Relaxed structures from a DFT study of In on Si's site at the C core of the basal 30° Shockley partial in SiC (P63mc)

They can include metastable forms and reference structures, such as a clean host or a free molecule. Learned potentials proposed many of the starting structures, and made any amorphous part.

The defect in the dipole's cell (C448InSi447, charge -1), relaxed in r2SCAN:
896
Lattice="19.1785 -20.1684 -0.681 18.2296 20.1684 0.7312 0 0 12.3107" pbc="T T T"
Si 20.82 -2.2 0.131
C 15.423 -0.335 0.091
Si 11.865 0.235 0.058
C 17.268 -17.957 0.192
Si 20.831 -17.331 0.196
C 20.884 -15.44 0.25
C 20.9 -5.354 0.241
Si 19.108 -4.73 0.228
C 19.058 -2.836 0.156
C 24.435 -2.799 0.184
Si 15.496 -2.224 0.196
Si 26.21 -2.136 0.196
C 15.551 -15.435 0.285
Si 19.112 -14.808 0.26
C 19.14 -12.914 0.291
C 24.5 -12.924 0.314
Si 15.585 -12.29 0.325
Si 20.925 -12.289 0.292
C 15.594 -10.408 0.325
C 20.933 -10.398 0.303
Si 17.371 -9.775 0.302
Si 22.715 -9.761 0.324
C 17.366 -7.885 0.284
C 22.708 -7.86 0.317
Si 15.586 -7.267 0.299
Si 20.92 -7.244 0.284
C 15.571 -5.388 0.273
Si 13.789 -4.772 0.321
Si 24.475 -4.695 0.278
C 13.759 -2.899 0.296
C 13.805 -12.906 0.364
C 10.256 -10.395 0.429
C 26.287 -10.4 0.384
Si 12.037 -9.778 0.376
C 12.033 -7.9 0.358
Si 10.252 -7.292 0.422
Si 26.286 -7.209 0.392
C 10.247 -5.426 0.432
C 26.282 -5.297 0.358
Si 10.25 -2.335 0.378
Si 28.071 -9.765 0.45
C 28.067 -7.851 0.477
Si 8.477 -4.791 0.502
Si 29.896 -4.697 0.543
C 8.479 -2.916 0.548
C 31.673 -5.348 0.596
C 29.94 -2.799 0.603
Si 8.647 0.238 0.629
C 3.214 -2.845 0.67
Si 4.993 -2.22 0.657
Si 31.753 -2.191 0.69
C 5.05 -0.326 0.766
C 31.88 -0.296 0.837
Si 3.312 0.314 0.785
Si 35.419 0.321 0.839
Si 30.142 0.345 0.91
C 3.418 2.205 0.875
Si 7.048 2.788 0.939
C 8.839 2.115 0.991
C 30.202 2.242 1.025
Si 33.738 2.845 0.961
C 7.087 4.688 0.995
Si 5.302 5.339 0.964
Si 7.112 7.862 1.04
Si 28.48 2.972 1.142
Si 10.698 5.295 1.116
Si 32.017 5.373 1.069
C 10.69 7.215 1.122
C 12.497 4.684 1.248
C 28.49 4.827 1.163
Si 26.709 5.42 1.24
C 26.707 7.296 1.232
Si 12.472 7.857 1.203
Si 28.487 7.903 1.173
C 12.463 9.76 1.215
Si 24.925 10.397 1.23
C 24.926 12.275 1.228
Si 12.472 12.925 1.247
C 25 2.253 1.315
Si 12.518 2.777 1.329
C 23.183 4.753 1.321
Si 16.076 5.347 1.32
Si 21.403 5.372 1.34
C 16.053 7.247 1.28
C 21.384 7.264 1.308
Si 17.827 7.875 1.302
Si 23.152 7.896 1.284
C 17.818 9.766 1.291
C 23.148 9.775 1.267
Si 14.248 10.392 1.26
Si 19.596 10.399 1.292
C 14.253 12.294 1.282
C 19.602 12.293 1.301
Si 17.827 12.916 1.309
Si 23.158 12.908 1.272
C 17.851 14.806 1.34
C 23.171 14.789 1.305
Si 16.081 15.439 1.339
Si 21.409 15.431 1.34
Si 25.075 0.353 1.436
C 14.339 2.183 1.411
C 19.71 2.216 1.425
Si 17.917 2.835 1.42
Si 23.224 2.865 1.37
C 17.867 4.726 1.354
C 16.131 17.335 1.401
Si 17.921 17.964 1.419
C 23.347 -0.297 1.525
Si 19.816 0.32 1.533
C 17.999 19.86 1.497
C 18.076 -0.323 1.572
Si 14.453 0.286 1.589
C 19.927 -17.958 1.721
Si 18.165 -17.328 1.74
C 16.406 -2.854 1.731
C 21.735 -2.823 1.693
Si 18.157 -2.211 1.684
Si 23.503 -2.181 1.688
C 12.663 -0.363 1.703
C 18.213 -15.44 1.794
Si 16.445 -14.806 1.824
Si 21.791 -14.814 1.798
C 21.818 -12.915 1.829
Si 18.252 -12.291 1.835
C 18.261 -10.404 1.84
Si 20.04 -9.768 1.838
C 14.697 -7.889 1.847
C 20.034 -7.873 1.825
Si 18.25 -7.255 1.816
C 18.232 -5.369 1.78
C 23.585 -5.334 1.819
Si 16.446 -4.744 1.792
Si 21.785 -4.718 1.774
C 27.208 -2.719 1.816
Si 12.835 -2.246 1.812
C 16.471 -12.915 1.855
Si 12.924 -12.278 1.914
Si 23.606 -12.293 1.851
C 12.928 -10.403 1.907
C 23.61 -10.395 1.869
Si 14.703 -9.776 1.867
Si 25.394 -9.758 1.913
C 25.389 -7.845 1.92
Si 12.913 -7.276 1.886
Si 23.599 -7.229 1.861
C 12.896 -5.397 1.873
Si 27.192 -4.652 1.903
Si 9.363 -9.778 1.977
C 9.36 -7.905 1.967
Si 7.588 -7.279 2.026
Si 28.966 -7.221 2.033
Si 11.117 -4.77 1.954
C 11.074 -2.856 1.976
C 7.595 -5.405 2.052
C 28.976 -5.315 2.051
Si 5.837 -4.75 2.11
Si 7.661 -2.261 2.128
Si 29.052 -2.158 2.144
Si 32.581 -4.721 2.16
C 5.87 -2.858 2.17
C 32.631 -2.823 2.228
Si 2.345 -2.208 2.22
C 7.803 -0.369 2.222
Si 34.431 -2.2 2.267
C 2.41 -0.313 2.301
Si 0.662 0.32 2.32
Si 6.014 0.287 2.29
Si 27.636 0.551 2.347
C 34.519 -0.305 2.367
Si 32.762 0.33 2.402
C 6.118 2.177 2.447
Si 4.341 2.821 2.431
C 29.274 -0.292 2.455
C 32.844 2.219 2.496
C 4.391 4.715 2.488
Si 9.78 2.724 2.614
Si 31.092 2.861 2.566
C 9.79 4.648 2.622
C 31.124 4.749 2.615
Si 8.001 5.31 2.558
C 8.007 7.225 2.584
C 27.62 2.369 2.705
Si 29.369 5.418 2.695
C 29.376 7.293 2.704
Si 9.793 7.851 2.651
C 9.786 9.76 2.678
Si 11.568 10.397 2.744
Si 25.852 2.918 2.824
C 25.827 4.79 2.798
Si 13.393 5.327 2.788
Si 24.053 5.396 2.844
C 13.375 7.234 2.755
C 18.722 7.256 2.847
C 24.042 7.281 2.821
Si 15.154 7.866 2.806
Si 20.493 7.884 2.845
Si 25.816 7.902 2.778
C 15.143 9.761 2.805
C 20.485 9.77 2.83
C 25.814 9.774 2.76
Si 16.925 10.394 2.828
Si 22.261 10.402 2.81
C 11.569 12.305 2.771
C 16.931 12.292 2.842
C 22.266 12.289 2.814
Si 15.152 12.917 2.83
Si 20.494 12.915 2.841
C 11.606 2.134 2.878
C 22.359 2.23 2.929
Si 15.238 2.819 2.938
Si 20.578 2.847 2.95
C 15.192 4.713 2.859
C 20.529 4.736 2.891
Si 18.745 5.36 2.886
C 15.178 14.809 2.862
C 20.515 14.801 2.873
Si 18.748 15.436 2.889
C 18.792 17.33 2.948
C 26.056 -0.246 2.99
Si 22.452 0.335 3.045
C 17.041 2.205 2.969
C 15.418 -0.34 3.118
C 20.711 -0.312 3.09
Si 17.159 0.307 3.08
C 19.06 -2.837 3.236
Si 20.82 -2.199 3.211
C 17.267 -17.957 3.27
Si 20.834 -17.333 3.272
C 20.885 -15.442 3.326
Si 19.113 -14.809 3.337
C 15.569 -5.384 3.346
C 20.901 -5.355 3.321
Si 19.109 -4.731 3.307
C 13.753 -2.881 3.333
C 24.451 -2.786 3.261
Si 15.499 -2.228 3.254
Si 26.237 -2.116 3.28
Si 11.797 0.246 3.277
C 15.552 -15.435 3.363
C 13.806 -12.906 3.442
C 19.141 -12.914 3.368
C 24.499 -12.921 3.392
Si 15.585 -12.29 3.401
Si 20.925 -12.29 3.369
C 15.594 -10.408 3.4
C 20.933 -10.399 3.38
Si 17.371 -9.774 3.379
Si 22.715 -9.762 3.401
C 12.032 -7.903 3.435
C 17.365 -7.883 3.361
C 22.708 -7.862 3.395
Si 15.585 -7.266 3.376
Si 20.92 -7.245 3.362
C 26.284 -5.297 3.434
Si 13.787 -4.767 3.385
Si 24.481 -4.688 3.355
C 10.255 -10.394 3.508
C 26.288 -10.4 3.461
Si 12.036 -9.78 3.453
Si 28.071 -9.764 3.527
Si 10.252 -7.291 3.491
Si 26.286 -7.209 3.468
C 10.247 -5.424 3.502
C 28.067 -7.851 3.553
Si 8.477 -4.793 3.591
Si 29.894 -4.698 3.626
Si 10.234 -2.322 3.611
C 31.672 -5.348 3.675
C 8.474 -2.92 3.656
C 3.217 -2.844 3.741
C 29.936 -2.801 3.693
Si 4.998 -2.22 3.727
Si 31.748 -2.186 3.775
C 5.075 -0.326 3.805
Si 3.325 0.312 3.841
C 31.859 -0.292 3.933
Si 8.591 0.261 3.854
Si 35.421 0.321 3.917
C 3.423 2.203 3.95
Si 30.102 0.353 4.005
Si 7.036 2.802 4.024
Si 33.739 2.846 4.039
Si 5.299 5.344 4.043
C 8.81 2.14 4.083
C 30.204 2.24 4.109
C 7.08 4.698 4.074
Si 32.018 5.373 4.147
Si 7.111 7.862 4.117
C 10.218 -0.509 4.157
Si 28.474 2.928 4.229
C 28.486 4.802 4.245
Si 10.7 5.299 4.191
C 10.69 7.218 4.198
C 12.504 4.693 4.317
Si 26.711 5.414 4.319
C 26.708 7.292 4.31
Si 12.473 7.858 4.276
Si 28.486 7.905 4.252
C 12.464 9.76 4.29
C 23.148 9.775 4.344
Si 14.248 10.392 4.337
Si 24.925 10.399 4.307
C 24.927 12.279 4.303
Si 12.472 12.925 4.325
Si 23.158 12.909 4.348
C 24.999 2.262 4.389
Si 12.538 2.795 4.407
Si 23.224 2.866 4.446
C 17.866 4.726 4.431
C 23.182 4.754 4.399
Si 16.075 5.347 4.398
Si 21.403 5.373 4.418
C 16.053 7.247 4.356
C 21.383 7.265 4.386
Si 17.827 7.875 4.379
Si 23.153 7.896 4.361
C 17.817 9.766 4.369
Si 19.596 10.399 4.37
C 14.253 12.294 4.359
C 19.602 12.292 4.379
Si 17.827 12.916 4.387
C 17.851 14.805 4.418
C 23.172 14.791 4.378
Si 16.081 15.439 4.417
Si 21.409 15.432 4.415
Si 25.115 0.37 4.498
C 14.362 2.19 4.481
C 19.708 2.215 4.503
Si 17.916 2.834 4.499
C 16.131 17.334 4.478
Si 17.921 17.964 4.497
C 18.061 -0.322 4.644
C 23.368 -0.288 4.587
Si 14.548 0.291 4.642
Si 19.807 0.319 4.608
C 17.999 19.859 4.578
C 12.859 -0.374 4.698
C 19.931 -17.96 4.799
Si 18.166 -17.33 4.817
C 16.397 -2.85 4.804
C 21.739 -2.82 4.769
Si 18.151 -2.211 4.759
Si 23.508 -2.173 4.761
C 18.214 -15.44 4.871
Si 16.446 -14.806 4.902
Si 21.788 -14.811 4.876
C 16.47 -12.914 4.933
C 21.816 -12.913 4.906
Si 18.252 -12.291 4.912
Si 23.605 -12.292 4.929
C 18.261 -10.404 4.917
C 23.61 -10.394 4.947
Si 14.708 -9.78 4.945
Si 20.04 -9.768 4.916
C 14.707 -7.9 4.924
C 20.033 -7.873 4.902
Si 18.249 -7.255 4.894
Si 23.599 -7.229 4.937
C 12.928 -5.431 4.943
C 18.229 -5.368 4.857
C 23.586 -5.333 4.893
Si 16.442 -4.742 4.869
Si 21.787 -4.716 4.851
C 27.199 -2.729 4.897
Si 12.885 -2.266 4.877
Si 12.924 -12.276 4.992
C 12.929 -10.401 4.985
Si 25.394 -9.756 4.99
C 9.364 -7.895 5.046
C 25.389 -7.843 4.996
Si 12.929 -7.293 4.961
Si 11.157 -4.838 5.026
Si 27.189 -4.656 4.982
C 11.173 -3.009 5.035
Si 9.365 -9.772 5.056
Si 7.587 -7.279 5.105
Si 28.965 -7.223 5.111
C 7.589 -5.408 5.131
C 28.974 -5.319 5.129
Si 5.829 -4.755 5.188
Si 32.583 -4.722 5.236
C 5.843 -2.869 5.249
Si 7.606 -2.249 5.21
Si 29.023 -2.147 5.223
C 32.636 -2.826 5.304
Si 2.353 -2.208 5.297
Si 34.433 -2.2 5.344
C 7.617 -0.356 5.314
C 2.434 -0.313 5.376
C 34.525 -0.306 5.442
Si 0.673 0.318 5.396
Si 5.931 0.304 5.378
C 29.162 -0.262 5.516
Si 32.773 0.331 5.472
C 6.098 2.191 5.526
Si 4.333 2.832 5.51
C 32.847 2.221 5.573
Si 31.096 2.863 5.64
C 4.385 4.722 5.565
Si 8.003 5.313 5.636
Si 9.805 2.739 5.682
C 9.796 4.659 5.698
C 31.126 4.751 5.691
C 8.007 7.228 5.662
Si 9.792 7.855 5.727
C 27.591 2.373 5.778
Si 29.371 5.42 5.764
C 13.377 7.246 5.828
C 29.377 7.294 5.778
C 9.786 9.763 5.755
C 25.815 9.776 5.837
Si 11.569 10.396 5.821
C 11.569 12.305 5.849
C 10.256 -0.508 5.898
C 11.645 2.155 5.931
Si 25.837 2.929 5.9
C 15.19 4.717 5.938
C 25.821 4.797 5.877
Si 13.395 5.344 5.863
Si 24.05 5.4 5.922
C 18.721 7.255 5.925
C 24.041 7.283 5.898
Si 15.155 7.87 5.883
Si 20.492 7.884 5.922
Si 25.817 7.903 5.854
C 15.145 9.764 5.882
C 20.485 9.77 5.907
Si 16.925 10.396 5.906
Si 22.261 10.402 5.888
C 16.932 12.293 5.92
C 22.267 12.291 5.891
Si 15.153 12.916 5.908
Si 20.495 12.916 5.918
C 15.178 14.809 5.94
C 20.516 14.803 5.95
C 25.95 -0.284 6.047
C 17.041 2.207 6.05
C 22.362 2.23 6.006
Si 15.234 2.823 6.021
Si 20.578 2.846 6.028
C 20.528 4.736 5.969
Si 18.744 5.359 5.964
Si 18.75 15.437 5.967
C 18.796 17.332 6.025
Si 22.46 0.335 6.113
Si 27.591 0.555 6.142
C 15.436 -0.334 6.208
C 20.713 -0.311 6.164
Si 11.908 0.252 6.152
Si 17.165 0.309 6.17
C 17.268 -17.957 6.347
C 19.058 -2.835 6.312
C 24.435 -2.799 6.34
Si 15.501 -2.224 6.338
Si 20.82 -2.199 6.287
Si 20.834 -17.333 6.351
C 15.551 -15.436 6.441
C 20.885 -15.442 6.404
Si 19.113 -14.809 6.415
C 19.141 -12.914 6.446
Si 20.926 -12.289 6.447
C 17.366 -7.884 6.44
Si 20.92 -7.244 6.439
C 15.571 -5.387 6.425
C 20.9 -5.354 6.397
Si 19.108 -4.729 6.384
Si 24.475 -4.695 6.433
C 13.763 -2.896 6.412
Si 26.21 -2.136 6.352
C 13.806 -12.906 6.52
C 24.499 -12.922 6.469
Si 15.585 -12.29 6.481
Si 26.287 -12.3 6.513
C 15.594 -10.407 6.481
C 20.933 -10.398 6.458
C 26.286 -10.395 6.537
Si 12.036 -9.776 6.533
Si 17.371 -9.774 6.458
Si 22.715 -9.761 6.479
C 12.033 -7.897 6.513
C 22.708 -7.86 6.473
Si 15.586 -7.266 6.454
Si 26.286 -7.209 6.547
C 26.282 -5.297 6.514
Si 13.791 -4.769 6.46
Si 10.258 -2.308 6.509
C 10.257 -10.394 6.584
Si 28.071 -9.763 6.605
C 28.067 -7.851 6.632
Si 10.254 -7.284 6.577
C 10.251 -5.414 6.585
Si 8.481 -4.784 6.657
Si 29.895 -4.697 6.699
C 8.489 -2.906 6.7
C 31.673 -5.348 6.752
C 3.217 -2.844 6.824
C 29.94 -2.799 6.759
Si 4.999 -2.221 6.811
Si 31.753 -2.191 6.845
Si 8.682 0.255 6.764
C 5.073 -0.327 6.913
Si 3.326 0.313 6.937
C 31.879 -0.296 6.993
Si 35.419 0.321 6.994
C 3.423 2.204 7.03
Si 30.142 0.345 7.066
C 8.844 2.13 7.142
Si 7.052 2.792 7.093
Si 33.739 2.845 7.117
Si 5.301 5.341 7.119
C 30.202 2.242 7.181
C 7.084 4.693 7.15
Si 32.017 5.373 7.225
Si 28.48 2.972 7.297
C 28.49 4.826 7.319
Si 10.694 5.315 7.272
C 10.688 7.229 7.275
Si 28.487 7.903 7.329
C 12.504 4.727 7.384
Si 26.709 5.42 7.396
C 16.051 7.248 7.435
C 26.708 7.296 7.388
Si 12.473 7.86 7.355
Si 23.152 7.896 7.44
C 12.465 9.761 7.369
C 17.818 9.766 7.447
C 23.148 9.775 7.422
Si 14.249 10.393 7.415
Si 19.596 10.399 7.448
Si 24.925 10.397 7.384
C 14.253 12.295 7.437
C 24.926 12.276 7.38
Si 12.472 12.925 7.403
Si 23.158 12.908 7.427
C 24.999 2.253 7.471
Si 12.518 2.834 7.478
Si 23.223 2.865 7.526
C 17.865 4.726 7.51
C 23.182 4.753 7.477
Si 16.073 5.348 7.477
Si 21.403 5.372 7.496
C 21.383 7.264 7.464
Si 17.826 7.875 7.457
C 19.602 12.293 7.456
Si 17.827 12.916 7.464
C 17.851 14.806 7.496
C 23.172 14.79 7.459
Si 16.081 15.439 7.495
Si 21.41 15.431 7.494
C 12.792 -0.412 7.642
Si 25.075 0.353 7.592
C 14.339 2.195 7.562
C 19.708 2.216 7.581
Si 17.915 2.835 7.578
C 16.131 17.335 7.556
Si 17.921 17.964 7.574
C 18.064 -0.322 7.727
C 23.346 -0.297 7.681
Si 14.482 0.291 7.708
Si 19.808 0.32 7.689
C 17.999 19.859 7.653
C 21.734 -2.822 7.849
Si 18.151 -2.21 7.839
Si 23.502 -2.181 7.844
C 19.928 -17.959 7.876
Si 18.166 -17.329 7.895
C 18.214 -15.44 7.949
C 18.229 -5.367 7.935
Si 16.443 -4.74 7.947
Si 21.784 -4.717 7.93
C 16.399 -2.849 7.884
Si 12.85 -2.235 7.933
Si 16.446 -14.806 7.979
Si 21.792 -14.815 7.953
C 16.471 -12.915 8.01
C 21.818 -12.915 7.984
Si 18.252 -12.291 7.99
Si 23.606 -12.291 8.006
C 18.261 -10.404 7.995
C 23.61 -10.394 8.024
Si 14.703 -9.773 8.023
Si 20.04 -9.768 7.994
C 14.696 -7.885 8.002
C 20.033 -7.873 7.98
Si 12.913 -7.266 8.04
Si 18.249 -7.253 7.971
Si 23.599 -7.229 8.016
C 12.896 -5.383 8.022
C 23.584 -5.333 7.974
C 27.208 -2.72 7.971
Si 12.924 -12.277 8.07
C 12.928 -10.401 8.062
Si 9.364 -9.776 8.132
Si 25.394 -9.756 8.069
C 9.361 -7.903 8.12
C 25.389 -7.844 8.075
Si 11.116 -4.747 8.109
Si 27.192 -4.653 8.059
C 11.069 -2.816 8.13
Si 7.587 -7.281 8.178
Si 28.966 -7.221 8.189
C 7.594 -5.411 8.2
C 28.976 -5.315 8.206
Si 5.839 -4.75 8.264
Si 32.581 -4.721 8.315
C 5.873 -2.857 8.323
Si 7.669 -2.264 8.285
Si 29.052 -2.158 8.299
C 32.631 -2.823 8.383
Si 2.347 -2.208 8.374
Si 34.431 -2.2 8.422
C 7.835 -0.371 8.372
Si 6.031 0.287 8.444
C 2.415 -0.313 8.452
C 34.519 -0.305 8.522
Si 0.665 0.319 8.473
Si 27.636 0.551 8.503
C 29.274 -0.292 8.61
Si 32.761 0.33 8.558
C 6.124 2.177 8.6
Si 4.345 2.82 8.586
C 4.392 4.715 8.643
C 32.844 2.219 8.651
Si 31.092 2.861 8.721
Si 7.989 5.334 8.713
C 7.998 7.242 8.739
Si 9.773 2.784 8.767
C 9.762 4.696 8.774
C 31.124 4.749 8.77
Si 29.37 5.418 8.85
Si 9.789 7.857 8.807
C 9.786 9.764 8.834
C 27.62 2.369 8.86
Si 13.392 5.34 8.946
C 13.375 7.243 8.911
C 29.376 7.294 8.859
Si 25.817 7.902 8.933
C 25.814 9.775 8.915
Si 11.569 10.397 8.899
C 11.57 12.305 8.927
C 11.577 2.37 8.993
Si 25.852 2.918 8.98
C 15.188 4.715 9.016
C 20.527 4.736 9.047
C 25.827 4.791 8.953
Si 18.743 5.359 9.042
Si 24.053 5.397 8.999
C 18.72 7.255 9.003
C 24.042 7.281 8.976
Si 15.153 7.869 8.962
Si 20.492 7.884 9
C 15.144 9.763 8.96
C 20.485 9.77 8.985
Si 16.925 10.395 8.983
Si 22.261 10.402 8.966
C 16.931 12.293 8.998
C 22.266 12.29 8.968
Si 15.153 12.917 8.986
Si 20.495 12.915 8.996
C 15.178 14.81 9.018
C 20.515 14.802 9.027
Si 18.749 15.436 9.044
C 26.056 -0.246 9.145
C 17.037 2.206 9.126
C 22.358 2.23 9.085
Si 15.228 2.816 9.096
Si 20.576 2.847 9.106
C 18.793 17.33 9.102
C 20.704 -0.312 9.246
Si 17.143 0.308 9.242
Si 22.448 0.335 9.201
C 15.401 -0.335 9.28
C 17.268 -17.957 9.424
Si 20.835 -17.333 9.427
C 19.054 -2.835 9.392
C 24.451 -2.786 9.416
Si 15.487 -2.221 9.411
Si 20.816 -2.199 9.367
Si 26.237 -2.117 9.435
In 11.687 0.241 9.361
C 15.552 -15.435 9.518
C 20.886 -15.441 9.482
Si 19.113 -14.809 9.493
C 19.141 -12.914 9.524
C 24.496 -12.919 9.548
Si 20.925 -12.289 9.524
C 20.933 -10.398 9.535
Si 17.37 -9.773 9.534
C 17.364 -7.882 9.516
Si 15.584 -7.262 9.531
Si 20.92 -7.244 9.517
C 15.566 -5.381 9.501
C 20.899 -5.354 9.476
Si 13.784 -4.756 9.539
Si 19.106 -4.729 9.463
Si 24.481 -4.688 9.51
C 13.744 -2.871 9.486
C 13.806 -12.906 9.597
Si 15.585 -12.289 9.556
Si 26.286 -12.3 9.594
C 15.594 -10.407 9.555
C 26.286 -10.396 9.618
Si 12.037 -9.776 9.608
Si 22.715 -9.762 9.557
C 12.034 -7.898 9.59
C 22.707 -7.861 9.551
Si 10.253 -7.288 9.643
Si 26.286 -7.209 9.624
C 26.284 -5.297 9.59
C 10.256 -10.393 9.662
Si 28.071 -9.763 9.683
C 28.067 -7.85 9.709
C 10.247 -5.421 9.654
Si 8.468 -4.806 9.744
C 31.672 -5.348 9.83
Si 29.894 -4.698 9.781
C 8.45 -2.952 9.809
C 29.936 -2.801 9.849
Si 10.201 -2.334 9.812
C 3.217 -2.844 9.896
Si 5 -2.221 9.882
Si 31.748 -2.186 9.93
C 5.075 -0.325 9.955
Si 3.325 0.313 9.993
Si 8.561 0.256 10.045
C 31.86 -0.292 10.089
Si 35.422 0.321 10.071
C 3.424 2.204 10.104
Si 30.102 0.353 10.161
C 8.809 2.145 10.235
Si 7.036 2.806 10.18
Si 33.739 2.846 10.194
C 7.076 4.703 10.23
Si 5.297 5.346 10.2
C 30.205 2.24 10.265
Si 10.696 5.309 10.347
Si 32.018 5.374 10.302
Si 28.474 2.928 10.384
C 28.486 4.802 10.4
C 10.688 7.225 10.355
Si 12.473 7.857 10.437
Si 28.486 7.905 10.406
C 12.465 9.76 10.448
C 10.049 -0.62 10.51
C 24.999 2.262 10.544
Si 12.518 2.821 10.546
C 12.507 4.721 10.488
Si 26.711 5.415 10.474
C 16.051 7.247 10.513
C 21.383 7.265 10.541
C 26.709 7.293 10.465
Si 17.826 7.875 10.535
Si 23.152 7.896 10.516
C 17.817 9.766 10.524
C 23.148 9.775 10.499
Si 14.249 10.392 10.493
Si 19.596 10.399 10.525
Si 24.925 10.398 10.461
C 14.253 12.294 10.514
C 19.602 12.292 10.534
C 24.927 12.278 10.457
Si 12.472 12.925 10.481
Si 17.827 12.916 10.542
Si 23.158 12.909 10.503
C 23.173 14.791 10.532
C 14.342 2.185 10.637
Si 23.224 2.866 10.601
C 17.864 4.725 10.588
C 23.182 4.754 10.553
Si 16.071 5.346 10.554
Si 21.403 5.373 10.573
C 17.852 14.806 10.574
Si 16.081 15.439 10.572
Si 21.41 15.432 10.57
C 16.131 17.334 10.633
C 23.367 -0.288 10.741
Si 25.114 0.37 10.652
C 19.705 2.215 10.66
Si 17.912 2.833 10.655
Si 17.921 17.964 10.652
C 18 19.859 10.731
C 18.048 -0.322 10.807
Si 14.52 0.278 10.826
Si 19.798 0.319 10.767
C 21.738 -2.82 10.923
Si 18.143 -2.21 10.917
Si 23.507 -2.173 10.916
C 19.93 -17.96 10.953
Si 18.166 -17.33 10.972
C 18.214 -15.44 11.027
Si 21.787 -14.809 11.032
Si 18.248 -7.253 11.049
C 18.226 -5.367 11.013
C 23.585 -5.333 11.049
Si 16.437 -4.739 11.026
Si 21.786 -4.716 11.006
C 16.387 -2.847 10.964
C 12.902 -0.452 11.045
Si 16.446 -14.806 11.057
C 16.47 -12.914 11.088
C 21.815 -12.912 11.062
Si 12.924 -12.276 11.146
Si 18.252 -12.29 11.068
Si 23.605 -12.292 11.085
C 12.929 -10.401 11.14
C 18.261 -10.404 11.072
C 23.61 -10.394 11.103
Si 14.708 -9.78 11.1
Si 20.039 -9.768 11.071
Si 25.394 -9.756 11.147
C 14.708 -7.9 11.08
C 20.032 -7.873 11.057
Si 12.932 -7.289 11.117
Si 23.599 -7.228 11.092
C 12.932 -5.428 11.103
Si 27.19 -4.656 11.137
C 27.199 -2.729 11.052
Si 12.888 -2.282 11.067
Si 9.365 -9.773 11.21
C 9.364 -7.896 11.198
C 25.389 -7.844 11.153
Si 11.155 -4.847 11.186
C 11.171 -3.028 11.212
Si 7.586 -7.283 11.261
Si 28.965 -7.223 11.267
C 7.585 -5.417 11.289
C 28.974 -5.319 11.285
Si 5.828 -4.756 11.344
Si 32.583 -4.722 11.392
C 5.837 -2.872 11.407
Si 7.598 -2.248 11.365
Si 29.023 -2.147 11.378
C 32.636 -2.826 11.459
Si 2.353 -2.208 11.452
Si 34.433 -2.2 11.499
C 7.568 -0.351 11.497
C 2.432 -0.313 11.528
Si 5.902 0.309 11.545
C 34.526 -0.306 11.596
Si 0.672 0.318 11.55
Si 32.773 0.331 11.627
C 29.163 -0.261 11.671
C 6.091 2.196 11.682
C 32.848 2.221 11.728
Si 4.329 2.836 11.666
C 4.382 4.725 11.722
Si 9.798 2.731 11.836
Si 31.096 2.863 11.795
C 31.126 4.751 11.846
Si 8.002 5.311 11.789
C 8.007 7.227 11.817
C 27.592 2.373 11.933
C 9.794 4.654 11.853
Si 29.371 5.42 11.919
C 29.377 7.295 11.934
Si 9.792 7.853 11.885
C 9.786 9.761 11.912
C 25.822 4.797 12.032
Si 13.393 5.336 12.03
C 13.376 7.241 11.995
Si 15.154 7.868 12.041
Si 25.817 7.903 12.01
C 15.144 9.763 12.038
C 25.815 9.777 11.992
Si 11.569 10.396 11.977
Si 22.261 10.402 12.043
C 11.569 12.305 12.005
C 22.267 12.291 12.046
C 10.211 -0.54 12.132
C 11.632 2.143 12.085
Si 25.837 2.929 12.054
C 15.188 4.712 12.097
C 20.529 4.736 12.123
Si 18.744 5.359 12.118
Si 24.05 5.4 12.077
C 18.721 7.255 12.08
C 24.041 7.283 12.053
Si 20.493 7.884 12.078
C 20.485 9.77 12.062
Si 16.925 10.395 12.061
C 16.931 12.293 12.075
Si 15.153 12.916 12.063
Si 20.495 12.915 12.073
C 15.179 14.809 12.095
C 20.517 14.802 12.105
Si 18.75 15.437 12.122
C 25.95 -0.284 12.201
C 17.035 2.205 12.207
C 22.362 2.23 12.161
Si 15.225 2.815 12.171
Si 20.578 2.846 12.182
C 18.796 17.331 12.18
C 20.714 -0.312 12.318
Si 17.155 0.308 12.342
Si 22.46 0.335 12.267
Si 27.591 0.555 12.296
